Relaxed crystal structures

Ir2Si3 (Pnma), relaxed in r2SCAN:
{"group": "Pnma", "cell": {"a": 10.529, "b": 3.852, "c": 7.137}, "sites": [["Ir", "4c", 0.13, 0.25, 0.1513], ["Ir", "4c", 0.1606, 0.25, 0.5726], ["Si", "4c", 0.0111, 0.25, 0.8646], ["Si", "4c", 0.2603, 0.25, 0.8696], ["Si", "4c", 0.4686, 0.25, 0.1178]]}

Ir2Si3 (P-4c2), relaxed in r2SCAN:
{"group": "P-4c2", "cell": {"a": 5.757, "c": 8.682}, "sites": [["Ir", "2b", 0.5, 0.5, 0.25], ["Ir", "2c", 0, 0, 0], ["Ir", "4i", 0, 0.5, 0.138], ["Si", "4f", 0.1604, 0.1604, 0.75], ["Si", "8j", 0.3568, 0.1852, 0.0981]]}

Os2Si3 (P-4c2), relaxed in r2SCAN:
{"group": "P-4c2", "cell": {"a": 5.619, "c": 8.88}, "sites": [["Os", "2b", 0.5, 0.5, 0.25], ["Os", "2c", 0, 0, 0], ["Os", "4i", 0, 0.5, 0.128], ["Si", "4f", 0.1695, 0.1695, 0.75], ["Si", "8j", 0.3559, 0.2032, 0.0928]]}

Ir2Si3 (Pbcn), relaxed in r2SCAN:
{"group": "Pbcn", "cell": {"a": 8.872, "b": 5.621, "c": 6.301}, "sites": [["Ir", "8d", 0.0806, 0.2771, 0.0612], ["Si", "8d", 0.1912, 0.3716, 0.4154], ["Si", "4c", 0, 0.9083, 0.25]]}

Ir2Si3 (P21/c), relaxed in r2SCAN:
{"group": "P2_1/c", "cell": {"a": 5.307, "b": 5.213, "c": 11.6, "beta": 95.86}, "sites": [["Ir", "4e", 0.4373, 0.0197, 0.1213], ["Ir", "4e", 1.018, 0.563, 0.1215], ["Si", "4e", 0.6569, 0.3459, 0.0112], ["Si", "4e", 0.2523, 0.7957, 0.2728], ["Si", "4e", 0.2498, 0.293, 0.2588]]}

Ir2Si3 (C2/c), relaxed in r2SCAN:
{"group": "C2/c", "cell": {"a": 10.418, "b": 10.413, "c": 11.05, "beta": 103.58}, "sites": [["Ir", "8f", 0.0741, 0.9213, 0.0973], ["Ir", "8f", 0.853, 0.7005, 0.0959], ["Ir", "8f", 0.8261, 0.1725, 0.1154], ["Ir", "8f", 0.607, 0.9544, 0.1133], ["Si", "8f", 0.1842, 0.0599, 0.9774], ["Si", "8f", 0.9342, 0.3151, -0.0048], ["Si", "4e", 0, 0.8109, 0.25], ["Si", "4e", 0, 0.314, 0.25], ["Si", "4e", 0, 0.0561, 0.25], ["Si", "4e", 0, 0.5677, 0.25], ["Si", "8f", 0.2428, 0.0622, 0.2147], ["Si", "8f", 0.2447, 0.8119, 0.2516]]}

Ir2Si3 (Pmn21), relaxed in r2SCAN:
{"group": "Pmn2_1", "cell": {"a": 3.799, "b": 13.539, "c": 5.748}, "sites": [["Ir", "2a", 0, 0.4001, 0.999], ["Ir", "2a", 0, 0.608, 0.8907], ["Ir", "2a", 0, 0.2049, 0.8155], ["Ir", "2a", 0, 0.9094, 0.7368], ["Si", "2a", 0, 0.3567, 0.6048], ["Si", "2a", 0, 0.7252, 0.5795], ["Si", "2a", 0, 0.7786, 0.0387], ["Si", "2a", 0, 0.5292, 0.2887], ["Si", "2a", 0, 0.0799, 0.5176], ["Si", "2a", 0, 0.0498, 0.9929]]}

Ir2Si3 (Cmc21), relaxed in r2SCAN:
{"group": "Cmc2_1", "cell": {"a": 4.025, "b": 12.454, "c": 5.736}, "sites": [["Ir", "4a", 0, 0.1385, 0.393], ["Ir", "4a", 0, 0.6336, 1.004], ["Si", "4a", 0, 0.0393, 0.0262], ["Si", "4a", 0, 0.582, 0.5939], ["Si", "4a", 0, 0.221, 0.7901]]}

Ir2Si3 (Pca21), relaxed in r2SCAN:
{"group": "Pca2_1", "cell": {"a": 12.398, "b": 4.064, "c": 5.713}, "sites": [["Ir", "4a", 0.1106, 0.1924, 0], ["Ir", "4a", 0.1175, 0.6987, 0.3872], ["Si", "4a", 0.0298, 0.2358, 0.604], ["Si", "4a", 0.1683, 0.7009, 0.8018], ["Si", "4a", 0.2102, 0.2017, 0.3669]]}

Ir2Si3 (C2/m), relaxed in r2SCAN:
{"group": "C2/m", "cell": {"a": 83.418, "b": 3.686, "c": 5.86, "beta": 89.8}, "sites": [["Ir", "4i", 0.0648, 0.5, 0.5024], ["Ir", "4i", 0.0964, 0, -0.0001], ["Ir", "4i", 0.1768, 0.5, 0.0064], ["Ir", "4i", 0.2101, 0, 0.5045], ["Ir", "4i", 0.0616, 0, 0.8969], ["Ir", "4i", 0.098, 0.5, 0.396], ["Ir", "4i", 0.1761, 0, 0.6112], ["Ir", "4i", 0.2107, 0.5, 0.1091], ["Ir", "4i", 0.0325, 0.5, 0.3647], ["Ir", "4i", 0.1296, 0, 0.8095], ["Ir", "4i", 0.1441, 0.5, 0.2027], ["Ir", "4i", 0.2429, 0, 0.6979], ["Si", "4i", 0.0552, 0.5, 0.119], ["Si", "4i", 0.1043, 0, 0.6164], ["Si", "4i", 0.1694, 0.5, 0.3919], ["Si", "4i", 0.2175, 0, 0.8891], ["Si", "4i", 0.0439, 0, 0.5796], ["Si", "4i", 0.1163, 0.5, 0.0821], ["Si", "4i", 0.1574, 0, 0.9267], ["Si", "4i", 0.2294, 0.5, 0.4228], ["Si", "4i", 0.0334, 0, 0.0832], ["Si", "4i", 0.1256, 0.5, 0.531], ["Si", "4i", 0.148, 0, 0.4796], ["Si", "4i", 0.2388, 0.5, 0.9747], ["Si", "4i", 0.0755, 0, 0.2841], ["Si", "4i", 0.0846, 0.5, 0.7892], ["Si", "4i", 0.1889, 0, 0.2223], ["Si", "4i", 0.1978, 0.5, 0.7217], ["Si", "4i", 0.01, 0, 0.8643], ["Si", "4i", 0.0109, 0.5, 0.6305]]}

Ir2Si3 (Pnma), relaxed in r2SCAN:
{"group": "Pnma", "cell": {"a": 21.169, "b": 3.847, "c": 7.123}, "sites": [["Ir", "4c", 0.1892, 0.25, 0.7656], ["Ir", "4c", 0.206, 0.25, 0.1909], ["Ir", "4c", 0.0557, 0.75, 0.4623], ["Ir", "4c", 0.0491, 0.75, 0.0423], ["Si", "4c", 0.2554, 0.25, 0.4876], ["Si", "4c", 0.0055, 0.25, 0.2549], ["Si", "4c", 0.129, 0.25, 0.4826], ["Si", "4c", 0.1183, 0.75, 0.7509], ["Si", "4c", 0.1412, 0.75, 0.2381], ["Si", "4c", 0.1112, 0.25, 1.0011]]}

Pt2Si3 (Pnma), relaxed in r2SCAN:
{"group": "Pnma", "cell": {"a": 11.406, "b": 3.939, "c": 7.113}, "sites": [["Pt", "4c", 0.1164, 0.25, 0.1376], ["Pt", "4c", 0.1548, 0.25, 0.5489], ["Si", "4c", 0.0169, 0.25, 0.8504], ["Si", "4c", 0.2567, 0.25, 0.8747], ["Si", "4c", 0.4632, 0.25, 0.1211]]}
